Relaxed structures: P63/mmc Ti2GaN(0001) on I-42d CuAlS2(101)

8 cells of Ti2GaN(0001) on 2 of CuAlS2(101), with [1-100] along [010]; the film is strained by +1.8% and −2.2% in the plane and +0.2% along its normal. The learned potential PET-MAD placed the film on the substrate, for up to three pairs of terminations. DFT then relaxed up to 6 Å on each side of the interface, with the rest of the substrate held and the rest of the film rigid, and the same atoms of each slab alone.

The interface (16 Al, 16 Cu, 16 Ga, 16 N, 32 S and 32 Ti atoms), relaxed in r2SCAN+rVV10:
128
Lattice="5.2772 0 0 0 11.7037 0 0 0 44.8" pbc="T T F"
S 1.328 1.626 7.04
S 3.966 7.478 7.04
S 1.307 5.178 7.972
S 3.946 11.03 7.972
Al 2.225 3.203 8.198
Al 4.864 9.055 8.198
Al 0.011 0.973 8.678
Al 2.65 6.825 8.678
S 4.05 2.791 9.381
S 1.412 8.643 9.381
Cu 0.157 4.574 9.841
Cu 2.795 10.426 9.841
S 1.29 0.417 10.495
S 3.929 6.269 10.495
Cu 2.597 2.208 11.044
Cu 5.235 8.059 11.044
S 1.332 4.004 11.721
S 3.97 9.855 11.721
Al 2.639 5.755 12.269
Al 0 11.607 12.269
S 3.993 1.663 12.857
S 1.354 7.515 12.857
Al 0 3.424 13.446
Al 2.639 9.276 13.446
S 3.958 5.169 14.004
S 1.319 11.02 14.004
Cu 2.639 1.093 14.624
Cu 0 6.945 14.624
S 1.284 2.853 15.212
S 3.923 8.705 15.212
Cu 2.639 4.614 15.801
Cu 0 10.466 15.801
S 3.958 0.538 16.421
S 1.319 6.39 16.421
Al 0 2.283 16.979
Al 2.639 8.134 16.979
S 3.993 4.043 17.568
S 1.354 9.895 17.568
Al 0 5.803 18.157
Al 2.639 11.655 18.157
S 1.319 1.696 18.714
S 3.958 7.548 18.714
Cu 2.639 3.472 19.334
Cu 0 9.324 19.334
S 1.3 5.254 19.917
S 3.943 11.115 19.854
Cu 0.035 1.141 20.537
Cu 2.777 6.922 20.608
S 1.361 8.677 21.098
S 3.991 2.905 21.168
Al 2.555 10.538 21.53
Al 0.017 4.693 21.686
S 1.328 0.55 22.359
S 4.025 6.401 22.502
Al 2.686 2.261 22.914
Al 5.275 8.255 22.859
S 4.172 10.167 22.969
S 1.528 4.162 23.267
Cu 0.761 11.534 24.618
Cu 2.944 5.489 24.675
S 3.515 1.597 24.934
Cu 0.016 4.451 24.869
Cu 3.156 10.229 24.868
S 0.843 8.441 24.98
Ti 1.714 1.376 26.696
Ti 4.338 8.693 26.744
Ti 4.321 11.653 26.707
Ti 4.368 2.904 26.77
Ti 1.691 4.345 26.8
Ti 4.328 5.758 26.831
Ti 1.738 7.173 26.775
Ti 1.646 10.142 26.762
N 5.216 1.396 27.868
N 2.589 2.852 27.874
N 5.238 7.242 27.908
N 2.562 8.689 27.891
N 5.178 10.157 27.881
N 2.561 11.639 27.862
N 5.237 4.324 27.995
N 2.594 5.755 27.986
Ti 3.463 1.38 29.042
Ti 3.45 10.173 29.03
Ti 0.811 11.63 29.027
Ti 0.838 2.823 29.053
Ti 3.461 4.288 29.091
Ti 0.826 5.791 29.094
Ti 3.471 7.26 29.069
Ti 0.821 8.71 29.058
Ga 1.72 1.387 31.219
Ga 4.358 2.849 31.219
Ga 1.72 4.312 31.219
Ga 4.358 5.775 31.219
Ga 1.72 7.238 31.219
Ga 4.358 8.701 31.219
Ga 1.72 10.164 31.219
Ga 4.358 11.627 31.219
Ti 3.474 1.385 33.354
Ti 0.835 2.848 33.354
Ti 3.474 4.311 33.354
Ti 0.835 5.773 33.354
Ti 3.474 7.236 33.354
Ti 0.835 8.699 33.354
Ti 3.474 10.162 33.354
Ti 0.835 11.625 33.354
N 5.226 1.384 34.513
N 2.588 2.847 34.513
N 5.226 4.31 34.513
N 2.588 5.773 34.513
N 5.226 7.236 34.513
N 2.588 8.699 34.513
N 5.226 10.162 34.513
N 2.588 11.625 34.513
Ti 1.7 1.383 35.667
Ti 4.339 2.846 35.667
Ti 1.7 4.309 35.667
Ti 4.339 5.771 35.667
Ti 1.7 7.234 35.667
Ti 4.339 8.697 35.667
Ti 1.7 10.16 35.667
Ti 4.339 11.623 35.667
Ga 3.442 1.379 37.827
Ga 0.803 2.842 37.827
Ga 3.442 4.305 37.827
Ga 0.803 5.768 37.827
Ga 3.442 7.231 37.827
Ga 0.803 8.694 37.827
Ga 3.442 10.157 37.827
Ga 0.803 11.62 37.827

The strained slab of P63/mmc Ti2GaN(0001) alone (16 Ga, 16 N and 32 Ti atoms), relaxed in r2SCAN+rVV10:
64
Lattice="5.2772 0 0 0 11.7037 0 0 0 25.6" pbc="T T F"
Ti 1.708 1.394 7.276
Ti 4.346 2.857 7.276
Ti 1.708 4.32 7.276
Ti 4.347 5.783 7.276
Ti 1.708 7.246 7.276
Ti 4.346 8.709 7.276
Ti 1.708 10.172 7.276
Ti 4.346 11.635 7.276
N 5.228 1.394 8.401
N 2.589 2.857 8.401
N 5.228 4.32 8.401
N 2.589 5.783 8.401
N 5.228 7.246 8.401
N 2.589 8.709 8.401
N 5.228 10.172 8.401
N 2.589 11.635 8.401
Ti 3.47 1.394 9.548
Ti 0.831 2.857 9.548
Ti 3.47 4.32 9.548
Ti 0.831 5.783 9.548
Ti 3.47 7.246 9.548
Ti 0.831 8.709 9.548
Ti 3.47 10.172 9.548
Ti 0.831 11.635 9.548
Ga 1.727 1.395 11.712
Ga 4.365 2.858 11.712
Ga 1.727 4.321 11.712
Ga 4.365 5.784 11.712
Ga 1.727 7.247 11.712
Ga 4.365 8.71 11.712
Ga 1.727 10.173 11.712
Ga 4.365 11.636 11.712
Ti 3.481 1.393 13.847
Ti 0.842 2.856 13.847
Ti 3.481 4.319 13.847
Ti 0.842 5.782 13.847
Ti 3.481 7.245 13.847
Ti 0.842 8.708 13.847
Ti 3.481 10.171 13.847
Ti 0.842 11.634 13.847
N 5.233 1.392 15.006
N 2.595 2.855 15.006
N 5.233 4.318 15.006
N 2.595 5.781 15.006
N 5.233 7.244 15.006
N 2.595 8.707 15.006
N 5.233 10.17 15.006
N 2.595 11.633 15.006
Ti 1.707 1.391 16.16
Ti 4.346 2.854 16.16
Ti 1.707 4.317 16.16
Ti 4.346 5.78 16.16
Ti 1.707 7.243 16.16
Ti 4.346 8.706 16.16
Ti 1.707 10.169 16.16
Ti 4.346 11.632 16.16
Ga 3.449 1.387 18.32
Ga 0.81 2.85 18.32
Ga 3.449 4.313 18.32
Ga 0.81 5.776 18.32
Ga 3.449 7.239 18.32
Ga 0.81 8.702 18.32
Ga 3.449 10.165 18.32
Ga 0.81 11.628 18.32

The interface (16 Al, 16 Cu, 16 Ga, 16 N, 32 S and 32 Ti atoms), relaxed in r2SCAN+rVV10:
128
Lattice="5.2772 0 0 0 11.7037 0 0 0 44.8" pbc="T T F"
S 3.625 3.98 7.18
S 0.986 9.832 7.18
Cu 5.18 2.683 7.789
Cu 2.542 8.535 7.789
Cu 4.951 5.254 8.418
Cu 2.312 11.106 8.418
S 1.429 1.525 8.719
S 4.068 7.377 8.719
Al 2.724 3.387 9.122
Al 0.085 9.239 9.122
S 1.389 5.112 9.836
S 4.028 10.964 9.836
Al 5.268 1.062 10.417
Al 2.629 6.914 10.417
S 3.947 2.801 10.975
S 1.308 8.653 10.975
Cu 5.276 4.571 11.579
Cu 2.637 10.423 11.579
S 1.284 0.474 12.174
S 3.923 6.326 12.174
Cu 2.639 2.234 12.762
Cu 0 8.086 12.762
S 1.319 4.01 13.382
S 3.958 9.862 13.382
Al 2.639 5.755 13.94
Al 0 11.607 13.94
S 3.993 1.663 14.529
S 1.354 7.515 14.529
Al 0 3.424 15.117
Al 2.639 9.276 15.117
S 3.958 5.169 15.675
S 1.319 11.02 15.675
Cu 2.639 1.093 16.295
Cu 0 6.945 16.295
S 1.284 2.853 16.884
S 3.923 8.705 16.884
Cu 2.639 4.614 17.473
Cu 0 10.466 17.473
S 3.958 0.538 18.093
S 1.319 6.39 18.093
Al 0 2.283 18.65
Al 2.639 8.134 18.65
S 3.993 4.043 19.239
S 1.354 9.895 19.239
Al 2.638 11.663 19.806
Al 0.027 5.797 19.851
S 1.325 1.692 20.383
S 3.907 7.478 20.426
Cu 2.561 3.519 20.947
Cu 5.113 9.331 20.879
S 1.342 5.31 21.64
S 3.892 11.125 21.598
Cu 0.039 1.108 22.194
Cu 2.812 6.99 22.524
S 1.308 8.775 22.539
S 4.033 2.947 22.599
Al 2.405 10.592 23.226
Al 0.074 4.588 23.384
S 1.326 0.677 24.079
S 4.283 6.39 24.294
Al 3.336 1.928 24.484
Al 1.076 7.842 24.547
S 1.68 4.048 24.883
S 3.627 9.811 24.904
Ti 2.565 5.7 26.518
Ti 2.558 11.535 26.522
Ti 5.22 1.283 26.577
Ti 5.243 4.187 26.671
Ti 5.189 7.096 26.705
Ti 2.525 8.568 26.695
Ti 5.22 10.002 26.664
Ti 2.615 2.811 26.778
N 4.318 11.524 27.718
N 1.699 1.29 27.766
N 4.356 2.729 27.835
N 4.307 5.641 27.793
N 1.653 7.109 27.838
N 4.323 8.594 27.806
N 1.701 10.062 27.776
N 1.675 4.237 27.862
Ti 3.441 1.245 28.924
Ti 3.42 7.125 28.947
Ti 3.432 10.077 28.931
Ti 0.803 11.528 28.909
Ti 0.796 2.713 28.967
Ti 3.442 4.223 28.965
Ti 0.793 5.668 28.969
Ti 0.79 8.605 28.969
Ga 5.178 1.278 31.11
Ga 2.539 2.741 31.11
Ga 5.178 4.204 31.11
Ga 2.539 5.667 31.11
Ga 5.178 7.13 31.11
Ga 2.539 8.593 31.11
Ga 5.178 10.056 31.11
Ga 2.539 11.519 31.11
Ti 3.424 1.276 33.245
Ti 0.785 2.739 33.245
Ti 3.424 4.202 33.245
Ti 0.785 5.665 33.245
Ti 3.424 7.128 33.245
Ti 0.785 8.591 33.245
Ti 3.424 10.054 33.245
Ti 0.785 11.517 33.245
N 1.671 1.276 34.404
N 4.31 2.739 34.404
N 1.671 4.202 34.404
N 4.31 5.665 34.404
N 1.671 7.128 34.404
N 4.31 8.59 34.404
N 1.671 10.053 34.404
N 4.31 11.516 34.404
Ti 5.197 1.274 35.557
Ti 2.559 2.737 35.557
Ti 5.197 4.2 35.557
Ti 2.559 5.663 35.557
Ti 5.197 7.126 35.557
Ti 2.559 8.589 35.557
Ti 5.197 10.052 35.557
Ti 2.559 11.515 35.557
Ga 3.456 1.271 37.718
Ga 0.817 2.734 37.718
Ga 3.456 4.197 37.718
Ga 0.817 5.66 37.718
Ga 3.456 7.122 37.718
Ga 0.817 8.585 37.718
Ga 3.456 10.048 37.718
Ga 0.817 11.511 37.718
